Relaxed structures from a DFT study of Si on P's site at the antiphase boundary on (110) in GaP (F-43m); after sliding sideways from the ideal structure

They can include metastable forms, forms that only their symmetry keeps from distorting, and reference structures, such as a clean host or a free molecule. Many lattices were held, and may come from another functional. Learned potentials proposed many of the starting structures, and made any amorphous part.

A periodic cell with the fault and a point defect at one site (108 Ga, 107 P and 1 Si atoms, charge -1), relaxed in r2SCAN:
216
Lattice="0 10.9329 0 -11.5961 0 0 0 0 34.8195" pbc="T T T"
P -11.593 4.305 0.941
P -7.728 4.305 0.941
P -3.862 4.305 0.941
P -11.593 9.771 0.941
P -7.728 9.771 0.941
P -3.862 9.772 0.942
Ga -9.661 2.939 0.958
Ga -5.795 2.939 0.96
Ga -1.93 2.939 0.96
Ga -9.66 8.405 0.96
Ga -5.795 8.405 0.96
Ga -1.93 8.405 0.96
Ga -11.593 0.207 2.865
Ga -7.727 0.207 2.865
Ga -3.862 0.208 2.866
P -9.66 1.574 2.9
P -5.795 1.575 2.904
P -1.929 1.575 2.904
Ga -11.593 5.674 2.866
Ga -7.727 5.674 2.866
Ga -3.862 5.673 2.866
P -9.66 7.041 2.904
P -5.794 7.041 2.903
P -1.93 7.041 2.903
Ga -9.66 2.959 4.838
Ga -5.795 2.958 4.844
Ga -1.929 2.958 4.844
P -11.593 4.32 4.786
P -7.727 4.32 4.786
P -3.862 4.318 4.786
Ga -9.66 8.425 4.844
Ga -5.794 8.425 4.843
Ga -1.93 8.425 4.843
P -11.593 9.785 4.785
P -7.727 9.785 4.785
P -3.862 9.786 4.786
P -9.66 1.508 6.748
Ga -11.592 0.088 6.801
Ga -7.729 0.088 6.801
Ga -3.862 0.089 6.803
P -5.796 1.508 6.758
P -1.929 1.508 6.758
Ga -11.593 5.557 6.803
Ga -7.728 5.557 6.803
Ga -3.862 5.555 6.803
P -9.66 6.977 6.758
P -5.794 6.976 6.757
P -1.93 6.976 6.757
Ga -11.592 4.014 8.65
Ga -7.731 4.014 8.65
Ga -3.863 4.009 8.648
P -9.661 2.593 8.672
P -5.798 2.596 8.682
P -1.928 2.596 8.682
P -9.661 8.061 8.684
P -5.795 8.061 8.682
P -1.931 8.061 8.682
Ga -11.594 9.48 8.651
Ga -7.728 9.481 8.651
Ga -3.863 9.481 8.652
Ga -5.801 1.148 10.613
Ga -1.927 1.148 10.613
Ga -9.662 1.151 10.601
Ga -9.662 6.608 10.611
Ga -5.794 6.603 10.605
Ga -1.934 6.603 10.605
P -7.729 5.248 10.657
P -3.864 5.241 10.654
P 0.001 5.248 10.657
P -11.594 10.718 10.655
P -7.731 10.718 10.655
P -3.864 10.729 10.652
P -9.663 2.518 12.523
P -5.801 2.528 12.545
P -1.929 2.528 12.545
P -9.663 7.992 12.537
P -5.785 7.995 12.524
P -1.945 7.995 12.524
Ga -11.587 3.894 12.593
Ga -7.739 3.894 12.593
Ga -3.865 3.889 12.589
Ga -7.722 9.349 12.58
Ga -0.008 9.349 12.58
Ga -3.865 9.371 12.577
Ga -9.664 1.165 14.5
Ga -5.809 1.156 14.498
Ga -1.923 1.156 14.497
P -7.716 5.278 14.5
P -3.866 5.263 14.504
P -0.017 5.278 14.5
Ga -9.664 6.619 14.488
Ga -5.796 6.634 14.477
Ga -1.937 6.634 14.477
P -7.732 10.711 14.485
P -3.866 10.732 14.501
P -0.001 10.712 14.485
Si -9.665 2.528 16.427
P -5.796 2.537 16.426
P -1.939 2.537 16.426
Ga -11.582 3.887 16.426
Ga -7.749 3.887 16.426
Ga -3.867 3.877 16.426
P -9.665 7.992 16.427
P -5.798 7.994 16.427
P -1.937 7.994 16.427
Ga -7.733 9.364 16.426
Ga -3.868 9.361 16.426
Ga -0.002 9.364 16.426
P -3.868 5.262 18.349
Ga -9.666 1.165 18.352
Ga -5.812 1.155 18.355
Ga -1.925 1.155 18.355
P -7.718 5.276 18.352
P -0.019 5.276 18.352
Ga -9.666 6.617 18.365
Ga -5.798 6.632 18.375
Ga -1.939 6.632 18.376
P -7.734 10.71 18.368
P -3.868 10.731 18.352
P -0.003 10.711 18.368
P -9.667 2.515 20.33
P -5.806 2.526 20.308
P -1.932 2.526 20.308
Ga -11.591 3.891 20.259
Ga -7.743 3.891 20.259
Ga -3.869 3.886 20.262
P -9.667 7.99 20.317
P -5.79 7.992 20.329
P -1.948 7.993 20.329
Ga -7.726 9.347 20.273
Ga -0.012 9.347 20.272
Ga -3.869 9.368 20.274
Ga -5.806 1.145 22.239
Ga -1.932 1.145 22.239
P -7.734 5.245 22.195
P -3.869 5.237 22.198
P -0.004 5.244 22.195
Ga -9.667 6.604 22.241
Ga -5.799 6.6 22.247
Ga -1.94 6.6 22.247
P -7.735 10.714 22.197
P -3.869 10.725 22.2
P -0.003 10.714 22.197
Ga -9.667 1.147 22.252
P -9.667 2.589 24.181
P -5.804 2.592 24.171
P -1.934 2.592 24.171
Ga -7.737 4.01 24.202
Ga -3.869 4.005 24.204
Ga -0.002 4.01 24.203
P -9.667 8.057 24.168
P -5.801 8.057 24.17
P -1.937 8.057 24.17
Ga -7.734 9.477 24.202
Ga -3.869 9.477 24.201
Ga -0.004 9.477 24.202
Ga -3.868 0.086 26.049
Ga -7.734 5.553 26.049
Ga -3.868 5.552 26.049
Ga -0.003 5.553 26.049
Ga -7.735 0.084 26.051
Ga -0.002 0.084 26.051
P -9.667 1.504 26.104
P -5.802 1.504 26.094
P -1.935 1.504 26.095
P -9.667 6.973 26.094
P -5.8 6.972 26.096
P -1.936 6.972 26.096
Ga -9.665 2.955 28.014
Ga -5.8 2.955 28.009
Ga -1.934 2.955 28.009
Ga -9.665 8.422 28.009
Ga -5.799 8.422 28.01
Ga -1.935 8.422 28.01
P -7.733 4.316 28.067
P -3.867 4.315 28.067
P -0.002 4.316 28.067
P -7.732 9.781 28.068
P -3.867 9.783 28.067
P -0.002 9.781 28.068
P -5.799 1.572 29.95
P -1.933 1.573 29.95
P -9.664 7.038 29.95
Ga -7.731 0.205 29.987
Ga -3.866 0.205 29.987
Ga -0.001 0.205 29.988
P -9.664 1.572 29.953
Ga -7.731 5.671 29.987
Ga -3.866 5.671 29.987
Ga -0.001 5.671 29.987
P -5.798 7.039 29.95
P -1.934 7.038 29.95
Ga -9.663 2.937 31.894
Ga -5.798 2.937 31.893
Ga -1.932 2.937 31.893
P -7.73 4.304 31.912
P -3.865 4.303 31.912
P 0.001 4.304 31.912
Ga -9.663 8.403 31.893
Ga -5.797 8.404 31.893
Ga -1.932 8.404 31.893
P -7.73 9.77 31.912
P -3.865 9.771 31.912
P 0.001 9.77 31.912
Ga -11.594 0.204 33.836
Ga -7.729 0.204 33.836
Ga -3.863 0.204 33.836
P -9.661 1.572 33.836
P -5.796 1.573 33.836
P -1.93 1.573 33.837
Ga -11.594 5.671 33.836
Ga -7.729 5.671 33.836
Ga -3.863 5.67 33.836
P -9.661 7.039 33.836
P -5.796 7.039 33.837
P -1.931 7.039 33.836
